Relaxed surfaces of BaLaTlSi3O9 (P-1)

Miller indices refer to the conventional cell with roughly a = 7.2 Å, b = 10.1 Å, c = 7.1 Å, alpha = 67.0°, beta = 103.2°, gamma = 97.5°. A slab's termination, or an adsorbate's site, needn't be the most stable one. Unless it was free, the lattice is the bulk crystal's, which may come from another functional.

A (010) slab (4 Ba, 4 La, 36 O, 12 Si and 4 Tl atoms), relaxed in r2SCAN:
60
Lattice="7.1058 0 0 -1.6655 6.9665 0 0 0 32.1286" pbc="T T F"
O 5.364 3.832 8.05
O 3.467 1.883 8.063
O 0.382 6.52 8.088
Tl 4.682 6.546 8.111
La 0.532 4.203 8.377
Si 2.274 0.986 8.77
O 0.914 1.871 8.836
Si 4.054 3.257 8.769
O 2.868 4.36 8.867
O 2.784 0.768 10.348
O 4.431 2.806 10.333
O 0.245 4.389 10.725
O 5.242 6.1 10.677
Ba 0.099 1.704 11.442
Si 3.648 1.763 11.374
Ba 2.804 5.252 11.467
Si -0.831 5.265 11.556
O 4.745 0.887 12.136
O 2.624 2.59 12.312
O 5.419 4.295 12.616
O -0.024 6.285 12.594
O -0.088 2.674 13.984
O 1.908 5.157 14.036
Si 5.872 3.795 14.127
Si 0.572 6.056 14.133
Tl 5.403 0.427 14.632
La 2.209 2.844 14.746
O 2.458 0.508 14.827
O -0.602 5.133 14.894
O 4.617 3.342 15.025
O 2.596 3.854 17.104
O 0.71 2.063 17.235
O 4.755 6.688 17.302
La 5.004 4.352 17.383
Tl 1.81 6.77 17.497
Si 6.641 1.141 17.995
Si 1.341 3.402 18.002
O 5.305 2.04 18.093
O 0.196 4.523 18.144
O 0.131 0.911 19.535
O 1.794 2.902 19.512
O 4.589 4.607 19.816
O 2.468 6.31 19.992
Si 0.938 1.932 20.572
Ba 4.41 1.945 20.661
Ba 0.009 5.492 20.687
Si 3.565 5.434 20.755
O -0.137 2.807 21.404
O 1.971 1.097 21.452
O 2.782 4.391 21.796
O 4.43 6.429 21.781
O 4.345 2.837 23.261
O -0.807 5.326 23.293
Si 3.159 3.939 23.359
Si 4.94 6.211 23.359
La -0.425 2.993 23.752
Tl 2.531 0.651 24.018
O 6.831 0.676 24.041
O 1.849 3.365 24.079
O 3.746 5.314 24.065
